Relaxed structures from a DFT study of an O vacancy holding one H in amorphous In-Ga-Zn oxide (In:Ga:Zn = 1:3:2)

They can include metastable forms and reference structures, such as a clean host or a free molecule. Learned potentials proposed many of the starting structures, and made any amorphous part.

A periodic cell (Ga36HIn12O95Zn24, charge -1), relaxed in HSE06:
168
Lattice="12.9295 0 0 0 12.9295 0 0 0 12.9295" pbc="T T T"
Ga 4.104 6.457 0.147
O 1.779 11.433 0.094
Ga 1.093 7.63 0.209
O 6.823 1.882 0.377
O 2.09 2.032 0.532
Ga 3.893 1.971 0.586
O 5.574 7.589 0.554
O 4.689 10.47 0.739
O 4.256 0.167 0.895
In 8.234 3.497 0.943
Ga 7.206 6.638 1.043
O 6.426 4.925 1.066
O 0.451 6.174 1.1
In 11.261 6.043 1.382
Ga 11.025 9.706 1.368
O 10.329 12.584 1.644
O 0.341 0.505 1.725
O 1.496 8.761 1.664
Ga 1.315 10.622 1.692
O 7.268 12.174 1.667
Ga 4.394 4.894 1.94
O 9.079 5.137 1.884
Ga 6.831 1.041 2.011
O 4.536 2.999 1.967
O 12.403 10.782 2.029
O 10.781 7.967 2.054
O 9.341 10.001 2.134
Ga 1.281 1.998 2.188
Ga 8.908 11.717 2.44
O 8.287 2.027 2.549
Zn 1.297 5.111 2.486
In 4.946 11.685 2.481
O 0.333 3.442 2.607
O 7.457 7.664 2.559
Ga 11.912 12.666 2.639
H 2.821 4.567 2.774
O 2.656 11.403 2.777
Ga 9.123 8.324 3.081
O 11.367 5.236 3.291
Ga 2.092 8.088 3.318
O 5.612 0.685 3.384
O 5.149 5.701 3.412
Zn 5.627 7.631 3.439
O 3.873 8.389 3.505
O 2.334 1.39 3.642
O 11.176 1.254 3.732
Zn 4.119 2.124 3.67
Ga 9.399 5.047 3.682
Zn 11.814 3.307 3.839
Ga 9.331 1.497 4.013
O 1.35 6.521 3.967
Ga 1.881 12.55 3.997
O 9.06 12.427 4.117
O 5.428 10.696 4.206
O 9.528 6.827 4.31
O 0.041 12.445 4.275
O 9.834 3.428 4.505
O 1.577 9.43 4.462
Zn 11.604 6.553 4.65
O 8.953 9.403 4.665
In 5.787 4.671 4.983
In 3.601 9.953 4.973
O 7.851 4.91 5.109
Zn 6.996 9.876 5.077
O 6.431 7.985 5.248
Zn 6.234 1.198 5.273
O 5.002 2.802 5.264
Ga 12.117 0.768 5.439
O 8.083 1.695 5.415
O 2.774 11.944 5.509
Zn 7.992 6.894 5.564
O 12.426 2.675 5.661
Ga 1.45 5.859 5.702
O 11.651 8.074 5.847
Ga 9.432 11.728 5.821
O 12.604 5.356 5.936
Zn 0.432 9.036 5.875
Ga 8.52 3.364 6.075
Ga 9.982 8.847 6.104
O 2.371 4.364 6.162
O 10.586 0.188 6.296
O 7.693 11.25 6.312
O 0.61 0.607 6.75
O 5.183 5.572 6.711
O 3.831 8.927 6.739
In 1.336 2.611 6.776
Zn 5.203 7.599 6.756
O 10.419 10.473 6.798
Ga 11.634 3.955 6.917
O 1.248 7.317 6.88
Ga 1.544 11.958 6.9
O 5.904 0.583 7.127
O 8.938 7.707 7.077
O 0.476 10.515 7.109
O 9.978 3.029 7.246
Zn 3.996 3.965 7.194
O 7.368 3.594 7.591
O 10.698 5.438 7.572
Zn 4.02 0.494 7.704
In 12.221 6.802 7.695
Ga 6.996 12.098 7.745
Zn 9.928 1.196 7.793
O 3.086 2.215 7.813
Zn 2.52 8.308 8.003
O 0.03 3.452 8.207
O 2.73 12.079 8.294
Zn 6.37 5.259 8.359
O 6.256 7.619 8.379
In 11.814 10.471 8.448
Zn 6.492 2.089 8.489
O 8.46 12.903 8.517
Zn 9.329 4.507 8.553
Ga 8.111 7.607 8.698
O 12.093 8.476 8.901
O 5.924 11.142 8.903
O 4.811 4.189 9.024
O 8.073 5.843 9.31
O 3.273 7.008 9.388
O 10.748 0.916 9.528
O 4.782 0.957 9.548
Zn 6.128 9.234 9.522
O 2.265 9.433 9.641
O 12.797 6.012 9.697
Ga 0.442 4.291 9.82
O 8.057 9.023 9.825
Ga 2.032 11.261 9.817
O 10.462 10.938 9.94
O 0.209 11.571 9.875
Ga 3.701 5.343 9.957
Ga 9.509 12.487 9.999
In 3.184 2.241 10.077
O 2.272 4.147 10.107
Ga 5.041 12.143 10.138
In 12.661 0.939 10.214
O 7.19 1.94 10.259
O 10.001 3.947 10.298
Ga 12.049 7.538 10.537
O 1.709 0.931 10.704
O 10.228 7.421 10.673
Ga 3.277 8.328 10.694
Zn 8.754 2.609 10.988
O 12.667 3.046 11.013
O 4.925 9.081 11.04
O 3.488 11.614 10.952
In 9.125 5.747 11.28
O 4.658 5.609 11.492
Zn 11.799 11.104 11.453
Ga 6.127 1.426 11.625
In 9.066 8.935 11.643
O 5.956 12.532 11.672
O 8.95 12.777 11.706
Ga 11.136 3.607 11.773
O 4.588 2.521 11.854
O 7.827 4.17 11.898
O 12.917 8.3 11.91
O 12.104 0.044 12.045
Zn 5.936 4.367 12.108
O 2.775 7.552 12.315
O 10.92 5.258 12.484
O 7.401 9.914 12.506
O 10.689 9.949 12.534
O 8.336 7.128 12.624
Zn 7.531 11.802 12.576
O 9.963 2.476 12.686
Ga 5.726 9.242 12.717
Zn 1.033 0.391 12.757
Ga 3.596 11.678 12.791
Zn 10.392 0.556 12.867

A periodic cell (Ga36HIn12O95Zn24, charge +1), relaxed in r2SCAN:
168
Lattice="12.9295 0 0 0 12.9295 0 0 0 12.9295" pbc="T T T"
O 10.302 4.756 0.043
Ga 1.108 7.813 0.018
O 8.766 7.16 0.109
O 1.808 11.439 0.127
O 6.842 2.042 0.474
O 4.075 5.009 0.521
O 5.747 7.435 0.495
O 2.07 2.064 0.616
Ga 3.867 1.954 0.671
O 0.128 6.388 0.665
O 4.749 10.416 0.716
In 10.912 6.581 0.844
O 4.287 0.144 0.899
In 8.56 3.387 0.882
Ga 7.39 6.445 1.183
Ga 10.979 9.943 1.499
O 1.55 8.748 1.574
Ga 1.368 10.61 1.737
O 7.229 12.257 1.653
O 10.365 12.458 1.71
O 0.263 0.634 1.756
Ga 6.84 1.149 2.084
O 4.526 2.87 2.134
O 9.203 10.078 2.116
O 12.48 10.849 2.113
O 8.315 5.025 2.176
O 10.831 8.187 2.185
Ga 1.275 2.061 2.281
Ga 4.051 4.692 2.293
Zn 0.329 5.341 2.286
O 8.419 1.966 2.548
O 7.436 7.747 2.543
In 5.045 11.695 2.457
Ga 8.829 11.791 2.514
Ga 11.944 12.683 2.725
O 0.388 3.529 2.813
O 11.233 5.46 2.815
O 2.715 11.39 2.808
H 2.727 4.831 3.077
O 5.49 5.594 3.051
Ga 9.087 8.417 3.095
Ga 2.038 7.996 3.242
Zn 5.654 7.633 3.374
O 5.669 0.678 3.465
O 3.829 8.154 3.518
Ga 9.411 5.098 3.627
O 2.308 1.383 3.732
O 11.174 1.203 3.826
Zn 4.12 2.005 3.833
O 1.067 6.507 3.81
Zn 11.811 3.239 3.918
Ga 1.905 12.521 4.04
Ga 9.35 1.527 4.095
O 5.459 10.553 4.107
O 8.972 12.469 4.197
O 9.515 6.867 4.278
O 1.562 9.396 4.338
O 0.07 12.421 4.345
Zn 11.602 6.638 4.357
O 9.952 3.52 4.46
O 8.997 9.473 4.693
In 5.88 4.748 4.852
In 3.593 9.899 4.867
Zn 6.995 9.846 5.102
O 7.916 4.929 5.225
O 6.45 7.948 5.221
Zn 6.283 1.197 5.327
O 5.045 2.884 5.314
O 8.098 1.806 5.46
Ga 1.301 5.733 5.549
O 2.809 11.892 5.525
Ga 12.113 0.682 5.55
Zn 8.017 6.892 5.582
O 12.414 2.579 5.735
O 12.422 5.279 5.756
O 11.675 8.024 5.755
Zn 0.434 8.993 5.764
Ga 9.433 11.639 5.829
O 2.302 4.301 6.054
Ga 10.037 8.813 6.085
Ga 8.506 3.432 6.204
O 10.553 0.12 6.376
O 7.732 11.119 6.397
O 5.163 5.596 6.59
O 1.205 7.215 6.747
Zn 5.192 7.607 6.713
O 3.834 8.927 6.668
In 1.33 2.537 6.795
O 10.497 10.427 6.798
O 0.579 0.501 6.879
Ga 11.614 3.903 6.935
Ga 1.601 11.89 6.933
O 5.858 0.383 6.992
Zn 4.037 3.878 6.952
O 9.028 7.649 7.078
O 0.607 10.369 7.112
O 9.975 2.966 7.295
Zn 4.08 0.479 7.635
In 12.195 6.754 7.603
Ga 6.98 12.061 7.749
Zn 9.827 1.137 7.831
O 3.113 2.176 7.768
O 7.439 3.731 7.768
O 10.736 5.336 7.763
Zn 2.473 8.269 7.841
O 0.047 3.442 8.225
Zn 6.345 5.415 8.292
O 6.337 7.569 8.337
O 2.799 12.115 8.31
In 11.9 10.411 8.408
O 8.44 12.834 8.607
Zn 9.3 4.424 8.696
Ga 8.197 7.57 8.685
O 4.856 4.097 8.844
Zn 6.282 2.561 8.866
O 11.863 8.38 8.863
O 6.013 11.088 9.005
O 3.283 6.986 9.196
O 4.901 1.035 9.514
O 8.149 5.889 9.471
O 2.335 9.438 9.501
Zn 6.26 9.189 9.595
O 10.611 0.936 9.68
Ga 3.722 5.306 9.748
O 0.007 6.055 9.689
Ga 0.462 4.296 9.828
Ga 2.118 11.253 9.795
O 0.28 11.546 9.825
In 3.165 2.183 10.03
O 8.207 8.864 9.951
O 10.588 10.792 9.987
Ga 9.546 12.247 9.987
O 2.314 4.12 10.072
Ga 5.125 12.203 10.142
In 12.638 0.88 10.248
O 7.223 2.331 10.537
O 9.717 3.858 10.513
Ga 12.188 7.564 10.504
Ga 3.332 8.312 10.51
O 1.694 0.935 10.759
Zn 9.06 1.921 10.818
O 3.568 11.618 10.947
O 12.578 3.094 11.027
O 4.911 5.713 11.079
O 5.001 8.931 11.052
In 8.893 5.677 11.437
O 10.615 7.175 11.386
Zn 12.116 10.839 11.461
O 0.205 8.687 11.624
O 6.037 12.599 11.683
O 8.95 12.736 11.659
Ga 6.188 1.482 11.753
Ga 11.022 3.517 11.824
In 9.229 8.917 11.77
O 4.559 2.473 11.905
O 12.187 12.807 12.048
Zn 5.539 4.229 12.228
O 2.807 7.55 12.158
O 7.464 9.882 12.475
Ga 4.325 6.585 12.607
O 10.779 10.015 12.625
Zn 7.538 11.772 12.611
O 9.976 2.181 12.653
O 7.296 4.882 12.732
Ga 5.812 9.177 12.743
Zn 1.04 0.401 12.835
Ga 3.629 11.643 12.795
Zn 10.492 0.276 12.882

A periodic cell (Ga36HIn12O95Zn24, charge +1), relaxed in HSE06:
168
Lattice="12.9295 0 0 0 12.9295 0 0 0 12.9295" pbc="T T T"
O 10.3 4.765 0.041
Ga 1.12 7.801 0.025
O 8.752 7.152 0.079
O 1.811 11.435 0.132
O 6.834 2.037 0.484
O 4.076 5.024 0.54
O 5.751 7.436 0.489
O 2.067 2.037 0.619
Ga 3.859 1.939 0.674
O 0.145 6.377 0.668
O 4.756 10.42 0.712
In 10.94 6.574 0.822
O 4.287 0.132 0.898
In 8.543 3.384 0.885
Ga 7.4 6.443 1.168
Ga 10.972 9.94 1.478
O 1.552 8.739 1.581
Ga 1.362 10.599 1.733
O 7.242 12.251 1.658
O 10.365 12.464 1.716
O 0.245 0.635 1.756
Ga 6.847 1.133 2.084
O 4.506 2.867 2.128
O 10.805 8.18 2.133
O 9.216 10.086 2.131
O 12.473 10.839 2.099
O 8.314 5.018 2.166
Ga 1.272 2.048 2.28
Ga 4.045 4.686 2.304
Zn 0.338 5.336 2.299
O 8.419 1.96 2.542
O 7.444 7.734 2.53
In 5.036 11.69 2.456
Ga 8.839 11.795 2.527
Ga 11.941 12.677 2.726
O 0.388 3.514 2.804
O 11.243 5.473 2.803
O 2.702 11.387 2.799
H 2.717 4.82 3.089
O 5.473 5.578 3.08
Ga 9.09 8.409 3.08
Ga 2.048 7.995 3.247
Zn 5.658 7.613 3.378
O 5.669 0.672 3.455
O 3.835 8.165 3.51
Ga 9.429 5.096 3.597
O 2.311 1.362 3.716
O 11.172 1.197 3.837
Zn 4.122 1.997 3.824
O 1.092 6.501 3.818
Zn 11.82 3.223 3.922
Ga 1.899 12.508 4.037
Ga 9.352 1.545 4.09
O 5.445 10.565 4.105
O 8.982 12.473 4.207
O 9.523 6.854 4.26
O 1.573 9.382 4.348
O 0.065 12.418 4.336
O 9.954 3.522 4.429
Zn 11.593 6.622 4.379
O 8.99 9.444 4.684
In 5.89 4.733 4.86
In 3.597 9.889 4.869
Zn 7 9.858 5.092
O 7.913 4.927 5.228
O 6.462 7.952 5.211
Zn 6.286 1.196 5.328
O 5.045 2.883 5.307
Ga 12.119 0.684 5.545
O 8.098 1.825 5.452
O 2.797 11.868 5.515
Ga 1.295 5.736 5.556
Zn 8.034 6.898 5.566
O 12.414 2.581 5.745
O 12.42 5.281 5.755
O 11.671 8.024 5.766
Zn 0.43 8.999 5.768
Ga 9.44 11.66 5.846
O 2.284 4.3 6.065
Ga 10.036 8.821 6.08
Ga 8.496 3.442 6.21
O 10.57 0.125 6.389
O 7.744 11.124 6.401
O 5.162 5.595 6.573
Zn 5.213 7.61 6.7
O 3.834 8.907 6.655
O 0.603 0.51 6.847
In 1.324 2.542 6.809
O 1.196 7.208 6.76
O 10.503 10.431 6.787
Zn 4.026 3.887 6.944
Ga 11.621 3.914 6.938
Ga 1.602 11.889 6.927
O 5.845 0.355 6.976
O 9.03 7.658 7.076
O 0.59 10.384 7.109
O 9.973 2.99 7.282
Zn 4.079 0.487 7.644
In 12.199 6.766 7.616
Ga 6.983 12.065 7.748
Zn 9.843 1.158 7.828
O 3.103 2.182 7.775
O 7.447 3.754 7.778
O 10.762 5.345 7.776
Zn 2.49 8.247 7.847
O 0.05 3.45 8.226
Zn 6.34 5.435 8.275
O 6.355 7.569 8.334
O 2.794 12.11 8.306
In 11.899 10.404 8.405
O 8.444 12.848 8.595
Zn 9.314 4.446 8.702
Ga 8.21 7.577 8.685
O 4.853 4.12 8.834
Zn 6.276 2.616 8.904
O 11.869 8.382 8.877
O 6.022 11.104 9.015
O 3.284 6.976 9.216
O 4.881 1.039 9.522
O 8.176 5.912 9.486
O 2.351 9.433 9.503
Zn 6.278 9.199 9.604
O 10.617 0.95 9.676
O 0.01 6.054 9.696
Ga 0.461 4.298 9.832
Ga 3.716 5.298 9.764
Ga 2.117 11.242 9.787
O 0.284 11.541 9.824
In 3.146 2.172 10.024
O 8.224 8.868 9.95
O 10.594 10.826 9.956
Ga 9.547 12.269 9.973
O 2.314 4.109 10.073
Ga 5.117 12.21 10.145
In 12.626 0.885 10.261
O 9.705 3.858 10.521
Ga 12.193 7.558 10.516
Ga 3.339 8.309 10.517
O 7.207 2.327 10.556
O 1.669 0.954 10.741
Zn 9.046 1.924 10.835
O 3.561 11.623 10.947
O 12.56 3.107 11.024
O 4.897 5.7 11.096
O 5.008 8.927 11.052
In 8.893 5.67 11.443
O 10.628 7.17 11.409
Zn 12.087 10.86 11.443
O 0.213 8.663 11.637
O 8.951 12.744 11.646
O 6.036 12.602 11.68
Ga 6.173 1.479 11.767
Ga 11.011 3.524 11.827
In 9.218 8.899 11.778
O 4.551 2.465 11.916
O 12.174 12.818 12.044
O 2.82 7.556 12.166
Zn 5.527 4.227 12.252
O 7.463 9.879 12.468
Ga 4.328 6.587 12.615
O 10.759 10.014 12.607
Zn 7.538 11.77 12.605
O 9.962 2.198 12.662
O 7.299 4.873 12.734
Ga 5.814 9.176 12.742
Zn 1.027 0.386 12.845
Ga 3.626 11.635 12.795
Zn 10.48 0.291 12.889

A periodic cell (Ga36HIn12O95Zn24, charge +1), relaxed in r2SCAN:
168
Lattice="12.9295 0 0 0 12.9295 0 0 0 12.9295" pbc="T T T"
H 12.901 5.71 0.111
Ga 4.128 6.496 0.124
O 8.753 6.914 0.1
Ga 1.177 7.802 0.054
O 1.768 11.394 0.136
O 5.714 7.542 0.397
O 6.76 1.869 0.456
O 2.071 2.037 0.542
Ga 3.877 1.98 0.634
O 0.646 6.122 0.694
O 4.754 10.442 0.715
O 4.238 0.162 0.933
In 8.244 3.368 0.923
O 6.392 4.893 1.055
Ga 7.227 6.607 1.089
In 10.502 6.209 1.318
Ga 10.992 9.771 1.475
O 1.451 8.716 1.645
O 7.229 12.157 1.707
O 10.329 12.565 1.675
O 0.34 0.527 1.766
Ga 1.305 10.6 1.752
Ga 4.633 4.918 1.855
Ga 6.824 1.02 2.092
O 4.315 3.09 2.066
O 8.905 4.975 2.051
O 12.408 10.796 2.124
Ga 1.318 2.001 2.229
O 10.772 8.053 2.235
O 9.259 10.026 2.153
Zn 0.551 5.322 2.489
In 4.964 11.654 2.496
Ga 8.884 11.749 2.486
O 8.303 1.993 2.602
O 7.419 7.634 2.618
Ga 11.915 12.676 2.683
O 0.476 3.462 2.789
O 2.668 11.362 2.817
O 11.536 5.381 2.993
Ga 9.054 8.387 3.144
Ga 2.163 8.032 3.27
O 5.59 0.701 3.442
O 3.92 8.444 3.418
O 5.079 5.698 3.452
Zn 5.624 7.635 3.506
O 2.341 1.363 3.69
O 11.175 1.262 3.751
Zn 4.101 2.109 3.763
Zn 11.806 3.306 3.826
Ga 9.174 4.957 3.84
O 1.544 6.378 3.81
Ga 1.88 12.531 4.025
Ga 9.344 1.484 4.082
O 9.037 12.437 4.167
O 9.475 6.739 4.3
O 5.44 10.704 4.251
O 0.039 12.432 4.325
O 1.581 9.346 4.417
Zn 11.496 6.563 4.523
O 9.929 3.471 4.579
O 8.919 9.384 4.734
In 5.697 4.659 5.04
In 3.587 9.952 4.966
O 7.787 4.854 5.205
Zn 6.962 9.879 5.152
Zn 6.223 1.171 5.329
O 6.41 7.97 5.308
O 8.072 1.716 5.45
O 4.975 2.771 5.36
Ga 12.117 0.747 5.484
O 2.767 11.921 5.537
Ga 1.435 5.783 5.596
Zn 7.971 6.9 5.612
O 12.428 2.64 5.66
O 12.557 5.333 5.752
O 11.635 8.062 5.775
Zn 0.411 9.033 5.827
Ga 9.411 11.74 5.875
O 2.374 4.318 6.132
Ga 10.001 8.855 6.15
Ga 8.455 3.328 6.228
O 10.554 0.213 6.32
O 7.674 11.259 6.353
O 3.814 8.912 6.737
O 0.573 0.573 6.836
In 1.337 2.574 6.782
Ga 11.612 3.931 6.838
O 5.12 5.558 6.779
O 1.246 7.254 6.787
Zn 5.146 7.566 6.798
O 10.408 10.484 6.854
Ga 1.539 11.932 6.928
O 8.983 7.659 7.085
O 0.484 10.468 7.112
O 5.906 0.61 7.186
Zn 3.973 3.919 7.235
O 9.96 3.006 7.324
O 10.689 5.42 7.495
In 12.226 6.773 7.595
Zn 4.025 0.474 7.744
O 7.328 3.607 7.708
Ga 6.999 12.125 7.792
Zn 9.926 1.172 7.863
O 3.082 2.194 7.86
Zn 2.466 8.27 7.952
O 0.009 3.486 8.164
O 2.731 12.077 8.319
Zn 6.354 5.286 8.409
O 6.272 7.535 8.39
In 11.817 10.473 8.477
Zn 6.361 2.152 8.604
Zn 9.39 4.528 8.589
O 8.495 12.852 8.578
Ga 8.134 7.579 8.688
O 12.036 8.451 8.814
O 5.907 11.137 8.902
O 4.838 4.122 9.082
O 3.316 6.993 9.338
O 8.127 5.846 9.375
Zn 6.153 9.239 9.431
O 4.8 0.948 9.614
O 10.762 0.857 9.582
O 2.282 9.413 9.585
O 12.781 6.016 9.656
O 8.083 9.055 9.729
Ga 0.426 4.29 9.781
Ga 2.047 11.237 9.825
Ga 3.692 5.325 9.944
O 0.206 11.529 9.903
In 3.179 2.236 10.123
O 2.254 4.149 10.096
O 10.439 10.834 10.077
Ga 9.524 12.447 10.075
In 12.694 0.93 10.238
Ga 5.042 12.107 10.175
O 7.195 1.943 10.331
O 10.059 3.999 10.356
Ga 12.091 7.564 10.46
Ga 3.368 8.353 10.606
O 1.74 0.875 10.752
O 10.27 7.49 10.752
Zn 8.777 2.655 10.948
O 12.693 3.036 11.005
O 5.003 9.112 10.976
O 3.487 11.567 10.983
In 9.187 5.789 11.289
In 9.288 9.264 11.396
O 4.632 5.571 11.503
Zn 11.987 11.062 11.538
Ga 6.117 1.384 11.675
O 0.088 8.447 11.735
O 5.965 12.488 11.716
Ga 11.189 3.595 11.827
O 8.958 12.738 11.779
O 4.603 2.533 11.909
O 7.857 4.207 11.927
Zn 5.948 4.322 12.012
O 12.14 0.037 12.082
O 2.888 7.665 12.281
O 11.182 5.274 12.55
O 7.529 9.867 12.451
Ga 5.815 9.253 12.649
O 10.825 9.984 12.622
Zn 7.531 11.768 12.643
O 9.976 2.468 12.699
Zn 1.055 0.384 12.804
Ga 3.595 11.648 12.823
Zn 10.425 0.521 12.891

A periodic cell (Ga36HIn12O95Zn24, charge +1), relaxed in HSE06:
168
Lattice="12.9295 0 0 0 12.9295 0 0 0 12.9295" pbc="T T T"
H 12.91 5.697 0.137
Ga 4.131 6.518 0.149
O 8.746 6.874 0.116
Ga 1.183 7.774 0.064
O 1.776 11.391 0.135
O 5.723 7.555 0.394
O 6.758 1.875 0.457
O 2.065 2.023 0.542
Ga 3.866 1.976 0.628
O 0.7 6.079 0.682
O 4.772 10.457 0.708
O 4.237 0.16 0.923
In 8.235 3.369 0.931
O 6.388 4.899 1.077
Ga 7.216 6.609 1.093
In 10.491 6.188 1.329
Ga 10.989 9.764 1.456
O 1.447 8.703 1.649
Ga 1.302 10.585 1.74
O 7.254 12.156 1.694
O 10.336 12.574 1.677
O 0.326 0.533 1.76
Ga 4.631 4.923 1.878
O 4.294 3.096 2.047
Ga 6.833 1.005 2.08
O 8.92 4.942 2.061
O 12.406 10.787 2.104
Ga 1.316 1.992 2.228
O 10.748 8.047 2.202
O 9.274 10.035 2.161
Zn 0.571 5.309 2.49
In 4.947 11.653 2.493
Ga 8.898 11.755 2.487
O 8.304 1.982 2.595
O 7.421 7.629 2.619
Ga 11.918 12.672 2.679
O 0.49 3.45 2.802
O 2.658 11.354 2.801
O 11.559 5.392 2.982
Ga 9.055 8.386 3.128
Ga 2.162 8.027 3.273
O 5.598 0.68 3.419
O 3.915 8.434 3.423
O 5.09 5.674 3.48
Zn 5.617 7.613 3.52
O 2.349 1.335 3.665
Zn 4.108 2.09 3.731
O 11.178 1.261 3.755
Zn 11.811 3.311 3.83
Ga 9.157 4.944 3.848
O 1.556 6.373 3.82
Ga 1.877 12.514 4.017
Ga 9.35 1.488 4.075
O 5.423 10.697 4.235
O 9.053 12.435 4.169
O 9.477 6.722 4.285
O 0.036 12.429 4.309
O 1.586 9.333 4.423
Zn 11.489 6.552 4.53
O 9.929 3.469 4.577
O 8.917 9.361 4.727
In 3.587 9.933 4.966
In 5.698 4.634 5.062
Zn 6.962 9.891 5.139
O 7.782 4.847 5.209
Zn 6.233 1.173 5.321
O 4.989 2.752 5.313
O 6.413 7.979 5.306
O 8.083 1.718 5.444
Ga 12.123 0.752 5.47
O 2.755 11.889 5.522
Ga 1.426 5.789 5.601
Zn 7.979 6.915 5.59
O 12.425 2.643 5.672
O 12.556 5.334 5.751
O 11.632 8.062 5.78
Zn 0.402 9.043 5.824
Ga 9.423 11.748 5.88
Ga 10.001 8.857 6.145
Ga 8.448 3.325 6.233
O 2.355 4.325 6.152
O 10.572 0.211 6.321
O 7.688 11.261 6.351
O 3.808 8.894 6.725
O 0.604 0.581 6.788
In 1.332 2.58 6.79
Ga 11.62 3.941 6.839
O 5.122 5.554 6.775
O 1.238 7.252 6.799
Zn 5.161 7.566 6.795
O 10.412 10.482 6.849
Ga 1.54 11.93 6.918
O 8.981 7.662 7.077
O 0.47 10.48 7.111
O 5.907 0.595 7.18
O 9.951 3.033 7.33
Zn 3.933 3.974 7.282
O 10.718 5.433 7.504
In 12.235 6.788 7.604
Zn 4.021 0.493 7.745
O 7.297 3.589 7.688
Zn 9.943 1.185 7.85
Ga 7.006 12.12 7.788
O 3.074 2.212 7.866
Zn 2.479 8.259 7.964
O 0.012 3.488 8.165
O 2.727 12.082 8.309
Zn 6.348 5.269 8.412
O 6.271 7.546 8.392
In 11.82 10.461 8.479
Zn 6.392 2.114 8.597
Zn 9.429 4.557 8.604
O 8.493 12.869 8.571
Ga 8.124 7.578 8.672
O 12.019 8.446 8.833
O 5.919 11.149 8.912
O 4.809 4.166 9.1
O 8.128 5.849 9.365
O 3.3 6.999 9.374
Zn 6.165 9.247 9.444
O 10.784 0.848 9.558
O 4.791 0.955 9.61
O 2.293 9.424 9.591
O 12.777 6.014 9.655
O 8.095 9.045 9.718
Ga 0.422 4.291 9.784
Ga 2.046 11.243 9.816
O 0.208 11.525 9.897
Ga 3.671 5.338 9.988
In 3.172 2.24 10.117
O 2.246 4.145 10.11
O 10.436 10.845 10.057
Ga 9.532 12.462 10.057
Ga 5.041 12.119 10.173
In 12.688 0.948 10.251
O 7.192 1.952 10.341
O 10.037 4.029 10.386
Ga 12.078 7.544 10.475
Ga 3.366 8.368 10.623
O 1.727 0.898 10.729
O 10.259 7.485 10.779
Zn 8.759 2.679 10.978
O 12.663 3.046 10.994
O 5.005 9.12 10.982
O 3.485 11.584 10.978
In 9.153 5.801 11.294
In 9.301 9.282 11.367
O 4.61 5.567 11.542
Zn 11.975 11.082 11.525
Ga 6.113 1.389 11.678
O 5.971 12.498 11.705
Ga 11.181 3.619 11.841
O 0.081 8.398 11.755
O 8.972 12.737 11.762
O 4.596 2.523 11.907
O 7.837 4.218 11.948
Zn 5.924 4.315 12.049
O 12.136 0.049 12.075
O 2.898 7.687 12.3
O 7.54 9.868 12.422
O 11.215 5.28 12.579
Ga 5.828 9.262 12.645
O 10.822 9.988 12.605
Zn 7.539 11.771 12.628
O 9.97 2.485 12.703
Zn 1.048 0.375 12.81
Ga 3.598 11.646 12.818
Zn 10.42 0.532 12.892
